Relaxed structures from a DFT study of an N vacancy near the interface of Si3N4 on the polar faces of Al0.25Ga0.75N

They can include metastable forms and reference structures, such as a clean host or a free molecule. Learned potentials proposed many of the starting structures, and made any amorphous part.

A periodic cell (Al20Ga55H21N145Si50, charge +3), relaxed in r2SCAN:
291
Lattice="11.4786 0 0 -0.4415 11.4701 0 -0.3003 -0.2072 23.7841" pbc="T T T"
H 7.335 10.293 0.024
N 10.198 1.193 0.481
N 0.04 6.63 0.559
N 9.173 4.404 0.687
N 6.997 1.98 0.781
N 3.839 2.714 0.835
N 6.092 5.027 0.769
N 2.133 8.896 0.848
N 10.571 9.677 0.833
N 4.306 11.087 0.764
N 0.747 3.517 0.854
N 8.312 7.369 0.935
N 5.254 8.044 0.917
N 1.643 0.414 0.953
N 3.106 5.804 0.957
N 7.481 10.417 1.014
Ga 8.745 2.494 1.248
Ga 10.145 7.858 1.349
Al 9.261 10.964 1.328
Ga 6.546 0.274 1.412
Ga 3.367 0.894 1.441
Al 0.41 1.673 1.363
Ga 5.696 3.186 1.401
Ga 10.951 4.869 1.413
Ga 1.799 7.049 1.382
Al 0.849 10.185 1.419
Ga 2.584 4.095 1.462
Ga 7.839 5.571 1.454
Al 4.769 6.271 1.455
Ga 3.912 9.334 1.491
Ga 6.995 8.629 1.555
N 9.246 10.935 3.248
N 0.372 1.752 3.281
N 8.806 2.513 3.259
N 10.979 4.845 3.327
N 10.118 7.842 3.313
N 0.876 10.074 3.335
N 6.545 0.204 3.368
N 3.509 0.953 3.388
N 5.68 3.32 3.361
N 2.592 4.052 3.412
N 7.842 5.547 3.381
N 4.842 6.327 3.38
N 1.751 7.111 3.385
N 3.915 9.322 3.422
N 6.967 8.611 3.468
Ga 1.702 0.444 3.912
Ga 10.113 1.242 3.943
Ga 7.014 2.01 3.925
Al 3.061 5.826 3.918
Ga 10.565 9.648 3.936
Ga 3.922 2.752 3.984
Ga 0.822 3.514 3.963
Ga 9.217 4.283 3.953
Al 6.105 5.055 3.975
Ga -0.015 6.608 3.995
Ga 8.35 7.34 3.984
Al 5.232 8.078 4.013
Al 2.157 8.857 3.993
Ga 7.471 10.435 3.965
Ga 4.364 11.143 4.028
N 1.721 0.459 5.897
N 10.122 1.228 5.905
N 7.017 1.958 5.909
N 3.927 2.749 5.935
N 0.803 3.539 5.928
N 9.279 4.297 5.914
N 6.136 5.041 5.87
N 3.027 5.841 5.856
N 8.364 7.359 5.941
N 5.215 8.128 5.903
N 2.191 8.853 5.906
N 10.562 9.649 5.907
N 7.447 10.457 5.93
N -0.004 6.559 5.965
N 4.398 11.13 5.992
Al 6.574 0.217 6.526
Ga 3.482 0.964 6.548
Ga 0.413 1.732 6.547
Ga 8.787 2.498 6.51
Ga 5.7 3.256 6.527
Ga 2.6 4.047 6.507
Al 11.012 4.795 6.511
Ga 7.902 5.548 6.492
Ga 4.803 6.316 6.507
Al 1.756 7.096 6.48
Ga 10.144 7.87 6.531
Ga 6.998 8.649 6.489
Al 3.92 9.369 6.516
Ga 0.866 10.148 6.533
Ga 9.232 10.921 6.53
N 6.575 0.222 8.445
N 11.037 4.783 8.423
N 1.773 7.097 8.386
N 3.952 9.333 8.419
N 3.458 1.002 8.527
N 0.452 1.688 8.534
N 8.796 2.506 8.47
N 5.675 3.284 8.504
N 2.651 4.002 8.483
N 7.872 5.546 8.453
N 4.87 6.311 8.483
N 10.148 7.905 8.534
N 6.973 8.632 8.455
N 0.886 10.194 8.537
N 9.239 10.92 8.506
Ga 9.254 4.304 9.021
Al 6.146 5.028 9.043
Ga 0.031 6.574 8.986
Ga 8.32 7.358 8.964
Al 5.247 8.09 9.009
Ga 4.346 11.143 9.043
Ga 10.124 1.242 9.107
Ga 7.022 2.002 9.096
Al 3.943 2.753 9.081
Ga 0.887 3.498 9.102
Ga 3.068 5.804 9.067
Ga 2.192 8.858 9.105
Ga 10.6 9.728 9.127
Ga 7.455 10.415 9.077
Al 1.762 0.458 9.162
N 8.375 7.389 10.93
N 5.242 8.088 10.91
N 3.957 2.761 10.995
N 9.286 4.324 10.974
N 6.196 5.014 10.965
N 3.009 5.83 11.026
N 0.05 6.637 10.975
N 4.304 11.061 10.997
N 1.738 0.449 11.111
N 10.11 1.288 11.063
N 7.098 1.99 11.091
N 0.864 3.475 11.114
N 2.217 8.807 11.092
N 7.463 10.406 11.059
Ga 10.158 7.903 11.245
N 10.585 9.74 11.309
Ga 11.067 4.856 11.526
Ga 7.944 5.605 11.515
Ga 4.824 6.275 11.531
Ga 6.997 8.605 11.529
Ga 6.502 0.176 11.591
Al 0.393 1.693 11.648
Al 8.848 2.586 11.594
Ga 5.721 3.234 11.63
Al 3.968 9.288 11.573
Ga 3.534 0.975 11.68
Ga 2.642 4.035 11.719
Al 1.751 7.074 11.678
Ga 9.14 11.045 11.776
Ga 0.999 10.124 11.879
H 0.26 1.477 13.225
H 3.897 1.178 13.31
N 6.082 -0.03 13.414
N 9.049 2.993 13.405
N 8.428 5.87 13.428
N 6.906 8.236 13.43
N 11.09 5.129 13.537
N 4.991 6.112 13.452
N 2.895 4.238 13.619
N 1.628 7.133 13.576
N 4.102 8.773 13.554
N 5.549 3.178 13.709
N 9.015 0.027 13.808
H 0.105 4.249 13.772
N 1.573 9.821 13.815
H 4.386 9.714 13.894
H 6.508 3.408 13.99
Si 9.385 4.578 13.971
Si 5.403 7.633 14.053
Si 4.502 4.646 14.171
Si 8.062 7.289 14.159
Si 2.487 8.432 14.32
Si 5.501 1.324 14.386
H 0.409 2.446 14.369
H 9.307 11.01 14.371
Si 6.943 11.246 14.487
Si 8.821 1.754 14.572
Si 0.654 6.247 14.601
N 7.214 1.444 15.081
N 0.543 3.204 15.056
Si 2.16 3.718 15.052
Si 0.886 10.562 15.124
N 1.511 0.753 15.388
N 9.276 4.336 15.626
N 10.664 10.586 15.55
N 3.373 2.672 15.668
N 8.534 7.917 15.655
N 4.635 0.426 15.768
N 10.04 1.777 15.822
N 5.731 7.66 15.755
N 6.597 10.213 15.776
N 4.59 4.858 15.895
N -0.331 6.743 15.925
N 1.752 5.298 15.984
N 2.845 8.011 15.992
Si 10.616 3.366 16.091
Si -0.128 0.754 16.159
Si 3.007 1.121 16.165
H 9.148 5.107 16.27
Si 7.048 8.657 16.304
Si 4.441 3.379 16.834
Si 9.856 7.575 16.763
Si 4.4 7.923 16.767
N 1.301 9.97 16.754
Si 5.263 10.878 16.788
H 6.342 2.158 16.918
Si 3.322 5.467 16.935
Si 0.406 5.654 17.144
Si -0.343 10.17 17.185
N 4.261 9.561 17.387
N 11.078 4.125 17.531
Si 2.525 9.137 17.495
N 5.601 2.408 17.58
H 6.83 6.034 17.655
N 2.542 1.362 17.785
N 10.316 8.884 17.806
N -0.146 0.283 17.878
N 3.253 4.057 17.923
N 9.412 6.408 17.921
N 3.982 6.691 17.923
N 6.837 0.149 18.022
N 7.11 8.779 17.997
H 2.018 0.617 18.223
N 0.61 6.694 18.494
H 8.712 2.095 18.56
Si 7.925 5.973 18.64
Si 7.359 10.383 18.742
Si 2.585 2.75 18.782
Si 5.871 1.297 19.002
N 9.621 2.164 19.01
Si 10.034 3.836 18.987
N 8.342 4.409 19.191
N 2.09 8.828 19.205
Si 10.359 0.655 19.312
Si 10.547 6.492 19.272
N 8.969 10.651 19.361
Si 10.095 9.281 19.518
Si 6.494 8.123 19.572
Si 4.251 6.261 19.665
N 4.94 -0.051 19.777
N 1.246 3.017 19.845
N 3.788 2.338 19.917
Si 1.604 7.255 19.857
N 5.396 4.894 19.961
N 10.901 4.958 19.964
N 7.491 6.851 20.078
N 4.878 7.914 20.081
N 6.373 2.476 20.221
N 2.561 5.847 20.162
N 9.876 7.757 20.18
N 6.613 9.757 20.157
Si 7.091 4.036 20.297
N 2.121 0.324 20.354
Si 1.707 10.067 20.447
Si 1.107 4.641 20.512
N -0.039 9.877 20.455
Si 3.75 0.773 20.622
Si 4.868 3.381 20.605
Si 4.757 9.745 20.648
Si 1.104 1.582 20.938
N 10.974 0.908 21.021
H -0.404 10.681 20.986
Si 8.67 7.36 21.34
N 0.686 7.361 21.435
H 0.152 8.231 21.394
N 3.121 9.874 21.523
Si 7.233 10.098 21.77
N 8.349 0.279 22.016
N 7.333 4.322 22.026
N 0.757 4.827 22.211
N 9.531 6.027 22.229
N 8.17 8.741 22.162
N 5.508 10.155 22.24
N 4.061 0.957 22.299
N 4.49 3.657 22.257
H 7.546 0.826 22.35
Si 9.789 1.244 22.398
N 1.657 2.295 22.406
N 10.096 3.026 22.381
H 5.46 6.135 22.378
Si -0.179 6.239 22.537
Si 8.944 4.396 22.698
Si 5.753 4.751 22.806
Si 4.035 10.841 22.801
Si 3.415 2.417 22.903
Si 0.355 3.341 22.92
H 1.906 8.668 23.61
H 10.226 9.449 23.592
H 7.953 7.316 23.708
H 4.989 7.894 23.68

A periodic cell (Al20Ga55H21N145Si50, charge +3), relaxed in r2SCAN:
291
Lattice="11.4786 0 0 -0.4415 11.4701 0 -0.3003 -0.2072 23.7841" pbc="T T T"
H 7.305 10.303 0.026
N 10.203 1.194 0.478
N 0.043 6.627 0.568
N 9.176 4.405 0.685
N 6.998 1.978 0.776
N 3.843 2.716 0.839
N 6.097 5.027 0.766
N 2.135 8.896 0.85
N 10.573 9.677 0.829
N 4.313 11.084 0.782
N 1.646 0.414 0.943
N 0.752 3.517 0.857
N 3.108 5.805 0.946
N 8.314 7.37 0.932
N 5.254 8.043 0.915
N 7.48 10.418 1.013
Ga 8.744 2.495 1.251
Al 9.261 10.961 1.324
Ga 6.551 0.277 1.427
Ga 3.366 0.894 1.447
Al 0.414 1.671 1.364
Ga 5.701 3.186 1.403
Ga 10.952 4.866 1.419
Ga 1.803 7.049 1.389
Ga 10.145 7.86 1.353
Al 0.85 10.186 1.419
Ga 2.588 4.099 1.464
Ga 7.842 5.573 1.454
Al 4.77 6.271 1.454
Ga 3.912 9.329 1.5
Ga 6.995 8.629 1.555
N 9.242 10.933 3.242
N 0.37 1.75 3.277
N 8.802 2.512 3.255
N 10.975 4.844 3.326
N 10.115 7.842 3.31
N 0.872 10.075 3.333
N 6.542 0.204 3.375
N 3.503 0.953 3.39
N 5.676 3.32 3.358
N 2.588 4.054 3.409
N 7.838 5.547 3.377
N 4.837 6.328 3.376
N 1.748 7.112 3.384
N 3.911 9.32 3.427
N 6.962 8.61 3.465
Ga 1.697 0.443 3.919
Ga 10.11 1.239 3.939
Ga 7.01 2.012 3.928
Al 3.057 5.827 3.921
Ga 10.562 9.648 3.938
Ga 3.917 2.754 3.983
Ga 0.818 3.514 3.963
Ga 9.212 4.283 3.953
Al 6.099 5.056 3.973
Ga -0.019 6.608 3.996
Ga 8.346 7.34 3.983
Al 5.229 8.077 4.017
Al 2.152 8.857 3.997
Ga 7.47 10.433 3.968
Ga 4.359 11.142 4.032
N 1.71 0.457 5.899
N 10.113 1.224 5.896
N 7.004 1.956 5.902
N 3.914 2.751 5.929
N 0.793 3.54 5.922
N 9.267 4.296 5.908
N 6.124 5.041 5.863
N 3.017 5.842 5.85
N 8.357 7.358 5.932
N 5.209 8.129 5.905
N 2.183 8.855 5.906
N 10.555 9.646 5.905
N 7.442 10.453 5.928
N -0.013 6.558 5.958
N 4.387 11.129 5.992
Al 6.567 0.214 6.519
Ga 3.471 0.967 6.545
Ga 0.4 1.736 6.545
Ga 8.777 2.493 6.501
Ga 5.687 3.256 6.521
Ga 2.588 4.05 6.508
Al 11 4.795 6.51
Ga 7.889 5.551 6.488
Ga 4.791 6.315 6.506
Al 1.746 7.095 6.478
Ga 10.135 7.867 6.532
Ga 6.996 8.644 6.493
Al 3.911 9.367 6.521
Ga 0.855 10.146 6.54
Ga 9.227 10.919 6.532
N 6.564 0.214 8.432
N 8.778 2.493 8.45
N 11.014 4.785 8.414
N 7.845 5.551 8.441
N 1.762 7.098 8.376
N 3.941 9.331 8.428
N 3.442 1.008 8.519
N 0.433 1.695 8.525
N 5.654 3.282 8.491
N 2.634 4.01 8.478
N 4.848 6.313 8.476
N 10.135 7.897 8.522
N 6.973 8.624 8.457
N 0.871 10.191 8.546
N 9.231 10.916 8.505
Ga 9.221 4.297 9.003
Al 6.12 5.028 9.032
Ga 0.022 6.572 8.992
Ga 8.321 7.348 8.982
Al 5.247 8.084 9.002
Ga 4.333 11.152 9.025
Al 1.742 0.47 9.149
Ga 10.109 1.242 9.105
Ga 7.002 1.998 9.076
Al 3.921 2.761 9.078
Ga 0.866 3.51 9.105
Ga 3.047 5.811 9.074
Ga 2.175 8.848 9.107
Ga 10.581 9.708 9.134
Ga 7.447 10.411 9.072
N 9.207 4.296 10.924
N 6.141 5.012 10.943
N 0.065 6.628 10.95
N 5.252 8.086 10.902
N 3.926 2.773 10.994
N 2.99 5.845 11.035
N 8.38 7.369 10.958
N 4.29 11.078 10.98
N 1.717 0.476 11.094
N 10.091 1.289 11.064
N 7.055 1.976 11.06
N 0.849 3.49 11.098
N 2.207 8.807 11.114
N 7.454 10.403 11.053
Ga 10.173 7.858 11.305
N 10.568 9.72 11.312
Ga 10.988 4.833 11.531
Ga 7.887 5.579 11.514
Ga 4.8 6.281 11.535
Ga 7.01 8.6 11.537
Al 3.976 9.303 11.501
Ga 6.491 0.174 11.573
Al 0.372 1.728 11.646
Al 8.797 2.573 11.577
Ga 5.695 3.234 11.613
Ga 3.516 0.988 11.666
Ga 2.616 4.056 11.73
Al 1.726 7.062 11.729
Ga 0.972 10.159 11.816
Ga 9.132 11.041 11.77
H 0.262 1.559 13.231
H 3.917 1.193 13.301
N 10.684 5.254 13.317
N 6.085 -0.039 13.407
N 8.88 2.951 13.388
N 8.078 5.74 13.47
N 4.969 6.167 13.462
N 6.94 8.283 13.455
N 4.203 8.912 13.51
N 2.952 4.294 13.631
N 1.772 7.226 13.648
N 5.576 3.184 13.703
H 4.585 9.871 13.731
N 9.006 0.014 13.813
N 1.602 9.988 13.763
H 6.553 3.394 13.939
Si 9.246 4.56 13.901
H 0 4.952 13.861
Si 5.424 7.681 14.029
Si 2.589 8.658 14.137
H 0.373 2.748 14.224
Si 4.563 4.673 14.185
Si 8.038 7.227 14.151
Si 5.512 1.326 14.373
H 9.303 11.003 14.371
Si 6.943 11.219 14.485
Si 8.791 1.746 14.565
N 0.54 3.425 14.988
Si 2.176 3.807 15.036
N 7.198 1.397 15.118
Si 0.886 10.646 15.108
Si 1.438 6.847 15.262
N 1.489 0.833 15.4
N 10.67 10.632 15.538
N 9.251 4.377 15.588
N 3.358 2.717 15.681
N 5.684 7.678 15.746
N 8.556 7.854 15.659
N 4.621 0.443 15.752
N 10.066 1.854 15.765
N 6.591 10.185 15.775
N 4.697 4.833 15.93
N 2.728 7.995 15.889
Si 10.619 3.466 16.014
N -0.124 6.824 16.023
Si -0.142 0.816 16.146
Si 3 1.162 16.156
H 9.09 5.167 16.197
N 1.93 5.364 16.169
Si 7.053 8.624 16.3
Si 4.341 7.917 16.741
N 1.303 10.013 16.747
Si 4.515 3.328 16.817
Si 9.934 7.581 16.76
Si 5.267 10.888 16.76
H 6.396 2.08 16.913
Si 3.479 5.384 17.051
Si 0.443 5.636 17.226
Si -0.355 10.214 17.171
N 4.198 9.558 17.3
N -0.387 4.124 17.512
N 5.658 2.359 17.568
H 6.88 6.058 17.623
Si 2.502 9.242 17.585
N 2.573 1.344 17.796
N 10.339 8.912 17.807
N -0.155 0.321 17.866
N 9.474 6.419 17.922
N 3.997 6.719 17.934
N 6.823 0.116 18.023
N 3.395 3.996 17.99
N 7.104 8.768 17.995
H 1.976 0.629 18.187
H 8.725 2.104 18.512
Si 7.966 5.993 18.617
N 0.644 6.687 18.575
Si 7.366 10.37 18.739
Si 2.649 2.715 18.808
Si 5.878 1.284 19.014
N 9.61 2.172 19.008
Si 10.036 3.837 18.967
N 8.357 4.425 19.171
N 2.096 8.855 19.246
Si 10.355 0.67 19.312
Si 10.568 6.49 19.306
N 8.978 10.656 19.357
Si 10.111 9.29 19.522
Si 6.512 8.123 19.575
Si 4.279 6.275 19.709
N 4.953 -0.083 19.792
N 1.301 3.022 19.847
N 3.847 2.294 19.931
Si 1.626 7.262 19.912
N 5.418 4.897 19.971
N 10.912 4.935 19.966
N 7.516 6.854 20.065
N 4.895 7.923 20.101
N 6.407 2.479 20.215
N 2.602 5.863 20.194
N 9.897 7.765 20.192
N 6.634 9.753 20.166
Si 7.115 4.047 20.287
N 2.135 0.329 20.375
Si 1.121 4.635 20.52
N -0.038 9.889 20.483
Si 1.704 10.083 20.498
Si 4.901 3.371 20.611
Si 3.772 0.744 20.653
Si 4.777 9.742 20.672
Si 1.117 1.591 20.942
N 10.982 0.926 21.011
H -0.41 10.7 20.999
Si 8.686 7.361 21.345
H 0.163 8.238 21.426
N 0.705 7.374 21.473
N 3.132 9.877 21.551
Si 7.253 10.097 21.778
N 8.363 0.279 22.016
N 7.349 4.33 22.019
N 0.769 4.829 22.214
N 9.547 6.027 22.227
N 8.183 8.737 22.168
N 4.08 0.951 22.321
N 4.506 3.652 22.256
N 5.525 10.153 22.255
H 7.56 0.821 22.362
Si 9.798 1.25 22.405
N 1.669 2.3 22.41
N 10.108 3.03 22.383
H 5.469 6.136 22.377
Si -0.167 6.24 22.557
Si 8.956 4.397 22.701
Si 5.766 4.752 22.806
Si 4.053 10.838 22.828
Si 3.428 2.417 22.91
Si 0.365 3.344 22.926
H 1.911 8.665 23.613
H 10.228 9.447 23.589
H 7.954 7.319 23.706
H 4.986 7.895 23.679

A periodic cell (Al20Ga55H21N145Si50, charge -1), relaxed in r2SCAN:
291
Lattice="11.4786 0 0 -0.4415 11.4701 0 -0.3003 -0.2072 23.7841" pbc="T T T"
H 7.28 10.316 0.012
N 10.197 1.2 0.472
N 0.04 6.631 0.534
N 9.173 4.409 0.674
N 6.991 1.977 0.779
N 3.831 2.713 0.833
N 0.749 3.522 0.834
N 6.091 5.026 0.765
N 2.124 8.897 0.838
N 10.562 9.68 0.817
N 4.306 11.076 0.771
N 1.635 0.414 0.939
N 3.1 5.803 0.937
N 8.303 7.371 0.912
N 5.243 8.04 0.908
N 7.47 10.42 0.998
Ga 8.742 2.496 1.243
Ga 10.14 7.856 1.332
Al 9.25 10.967 1.315
Ga 6.538 0.274 1.424
Ga 3.358 0.89 1.437
Al 0.404 1.677 1.354
Ga 5.689 3.186 1.397
Ga 10.95 4.872 1.397
Ga 7.836 5.572 1.445
Al 4.761 6.266 1.449
Ga 1.789 7.046 1.374
Al 0.838 10.187 1.415
Ga 2.578 4.096 1.457
Ga 6.988 8.631 1.542
Ga 3.9 9.329 1.495
N 9.227 10.931 3.231
N 0.357 1.747 3.271
N 8.791 2.508 3.251
N 10.964 4.84 3.307
N 10.102 7.838 3.289
N 0.858 10.071 3.323
N 6.528 0.199 3.369
N 3.487 0.948 3.382
N 5.661 3.314 3.353
N 2.574 4.051 3.402
N 7.825 5.542 3.365
N 4.822 6.323 3.368
N 1.734 7.107 3.368
N 6.948 8.609 3.448
N 3.894 9.315 3.419
Ga 1.681 0.436 3.934
Ga 6.997 2.007 3.937
Al 3.039 5.824 3.932
Ga 10.546 9.643 3.941
Ga 10.097 1.232 3.952
Ga 3.901 2.748 3.991
Ga 0.802 3.511 3.971
Ga 9.202 4.28 3.956
Al 6.087 5.051 3.974
Ga -0.035 6.603 3.997
Ga 8.333 7.338 3.983
Al 5.215 8.073 4.016
Al 2.132 8.851 4.004
Ga 7.458 10.429 3.98
Ga 4.343 11.138 4.038
N 1.688 0.444 5.904
N 10.095 1.21 5.903
N 6.987 1.949 5.902
N 3.893 2.739 5.929
N 0.771 3.533 5.921
N 9.254 4.29 5.9
N 6.106 5.033 5.854
N 2.994 5.836 5.851
N -0.033 6.549 5.94
N 8.337 7.352 5.913
N 5.189 8.122 5.891
N 2.156 8.845 5.904
N 10.533 9.638 5.888
N 7.427 10.448 5.929
N 4.368 11.121 5.984
Al 6.547 0.204 6.541
Ga 8.763 2.489 6.524
Ga 5.669 3.252 6.541
Ga 2.566 4.041 6.531
Al 10.983 4.797 6.537
Ga 7.874 5.55 6.508
Ga 4.774 6.31 6.521
Al 1.714 7.086 6.51
Ga 6.978 8.632 6.519
Al 3.888 9.356 6.53
Ga 3.449 0.952 6.574
Ga 0.381 1.727 6.575
Ga 10.115 7.861 6.558
Ga 0.818 10.129 6.586
Ga 9.217 10.897 6.579
N 6.533 0.208 8.439
N 10.993 4.783 8.423
N 7.829 5.54 8.431
N 1.721 7.084 8.39
N 3.915 9.321 8.412
N 3.413 0.985 8.531
N 0.412 1.685 8.539
N 8.759 2.485 8.459
N 5.629 3.274 8.494
N 2.608 3.99 8.482
N 4.83 6.302 8.47
N 10.109 7.891 8.486
N 6.943 8.616 8.452
N 9.224 10.883 8.534
N 0.82 10.167 8.562
Ga 9.204 4.303 9.037
Al 5.217 8.079 9.03
Ga 10.084 1.216 9.136
Ga 6.982 1.99 9.102
Al 3.895 2.743 9.108
Ga 0.836 3.508 9.147
Al 6.113 5.026 9.06
Ga 3.019 5.802 9.091
Ga -0.047 6.6 9.108
Ga 8.328 7.351 9.063
Ga 2.148 8.841 9.132
Ga 7.425 10.396 9.1
Ga 4.305 11.121 9.074
Al 1.706 0.434 9.189
Ga 10.54 9.622 9.3
N 8.334 7.389 10.939
N 5.182 8.079 10.904
N 3.904 2.748 11.002
N 9.2 4.309 10.951
N 6.138 4.991 10.952
N 2.992 5.815 11.025
N 0.013 6.623 10.999
N 4.256 11.041 11.013
N 1.68 0.437 11.112
N 10.057 1.293 11.077
N 7.038 1.979 11.069
N 0.821 3.468 11.135
N 2.178 8.797 11.092
N 7.416 10.417 11.052
N 10.543 9.734 11.35
Ga 10.978 4.879 11.523
Ga 6.967 8.589 11.549
Ga 6.456 0.167 11.593
Al 8.782 2.594 11.595
Ga 5.668 3.229 11.627
Ga 7.885 5.648 11.568
Ga 4.795 6.264 11.556
Al 3.92 9.257 11.614
Ga 3.468 0.96 11.716
Al 0.345 1.695 11.667
Al 1.696 7.042 11.679
Ga 2.6 4.046 11.775
Ga 9.109 11.018 11.793
Ga 0.937 10.092 11.892
Ga 10.013 8.026 12.237
H 0.211 1.51 13.247
H 3.703 1.123 13.297
N 6.073 0.04 13.425
N 8.899 3.007 13.4
N 10.824 5.187 13.45
N 6.786 8.366 13.438
N 8.139 5.895 13.479
N 4.988 6.099 13.461
N 1.62 7.02 13.573
N 4.024 8.713 13.577
N 5.567 3.148 13.726
N 2.951 4.229 13.652
N 8.993 0.043 13.811
Si 8.305 7.637 13.832
N 1.527 9.77 13.836
H 6.543 3.393 13.936
H -0.009 4.507 13.874
Si 9.156 4.648 13.934
Si -0.068 6.868 13.995
H 4.27 9.641 13.959
Si 5.406 7.617 14.059
Si 4.542 4.645 14.207
H 0.44 2.647 14.295
Si 2.411 8.318 14.326
Si 5.582 1.365 14.45
H 9.292 11.022 14.361
Si 6.933 11.212 14.484
Si 8.804 1.77 14.569
N 0.553 3.371 15.019
Si 2.17 3.892 15.117
Si 0.89 10.596 15.112
N 7.232 1.412 15.159
N 1.526 0.802 15.367
N 10.662 10.661 15.525
N 9.2 4.362 15.6
N 8.512 7.978 15.599
N 3.368 2.737 15.72
N 4.644 0.466 15.779
N 10.073 1.856 15.766
N -0.357 6.824 15.806
N 5.688 7.658 15.77
N 6.571 10.201 15.786
N 4.704 4.836 15.944
Si 10.603 3.477 16.015
N 2.814 8.056 16.037
Si -0.11 0.828 16.112
Si 3.015 1.177 16.148
H 9.076 5.158 16.211
N 1.953 5.252 16.24
Si 7.049 8.612 16.25
Si 9.818 7.616 16.661
Si 4.534 3.35 16.843
Si 4.381 7.941 16.774
N 1.28 10.04 16.761
Si 5.26 10.874 16.779
H 6.415 2.071 16.918
Si 3.441 5.401 17.049
Si 0.498 5.78 16.964
Si -0.373 10.221 17.147
N 4.247 9.589 17.411
N 11.067 4.229 17.455
Si 2.506 9.175 17.45
N 5.696 2.374 17.584
H 6.799 6.054 17.663
N -0.155 0.34 17.849
N 2.583 1.358 17.797
N 10.296 8.929 17.768
N 9.388 6.468 17.875
N 6.858 0.132 18.03
N 4.059 6.699 17.96
N 7.098 8.773 17.98
N 3.49 4.014 18.06
H 2.015 0.627 18.197
N 0.606 6.762 18.418
H 8.75 2.151 18.481
Si 7.929 6.011 18.603
Si 7.377 10.365 18.716
Si 2.662 2.743 18.793
Si 10.059 3.901 18.888
Si 5.928 1.287 19.006
N 9.634 2.22 18.98
N 8.35 4.45 19.17
Si 10.557 6.528 19.171
N 2.107 8.854 19.19
Si 10.356 0.698 19.266
N 8.979 10.679 19.351
Si 6.501 8.132 19.546
Si 10.109 9.3 19.47
Si 4.267 6.285 19.674
N 4.982 -0.045 19.811
N 1.28 3.035 19.818
Si 1.594 7.275 19.783
N 10.917 5.002 19.912
N 3.791 2.32 19.996
N 5.419 4.914 20.023
N 2.553 5.868 20.127
N 7.499 6.867 20.07
N 9.897 7.772 20.142
N 4.897 7.932 20.119
N 6.398 2.496 20.224
N 6.639 9.758 20.154
Si 7.105 4.072 20.277
N 2.139 0.324 20.368
N -0.033 9.894 20.436
Si 1.715 10.067 20.43
Si 1.108 4.665 20.456
Si 3.772 0.753 20.65
Si 4.892 3.379 20.612
Si 4.783 9.744 20.646
Si 1.122 1.604 20.904
H -0.397 10.706 20.95
N 10.983 0.942 20.992
Si 8.695 7.374 21.298
N 0.698 7.379 21.413
H 0.152 8.24 21.368
N 3.14 9.883 21.524
Si 7.262 10.093 21.756
N 8.367 0.283 22.009
N 7.347 4.335 22.024
N 0.762 4.833 22.173
N 9.543 6.036 22.207
N 8.208 8.745 22.157
N 4.071 0.945 22.331
N 4.511 3.651 22.271
N 5.535 10.152 22.251
H 7.564 0.821 22.357
Si 9.806 1.259 22.368
N 1.665 2.302 22.392
N 10.105 3.039 22.375
H 5.469 6.147 22.398
Si -0.168 6.249 22.493
Si 8.955 4.411 22.682
Si 5.766 4.755 22.795
Si 4.052 10.829 22.804
Si 3.422 2.416 22.896
Si 0.368 3.355 22.893
H 1.897 8.67 23.6
H 10.212 9.45 23.577
H 7.949 7.319 23.684
H 4.972 7.891 23.671
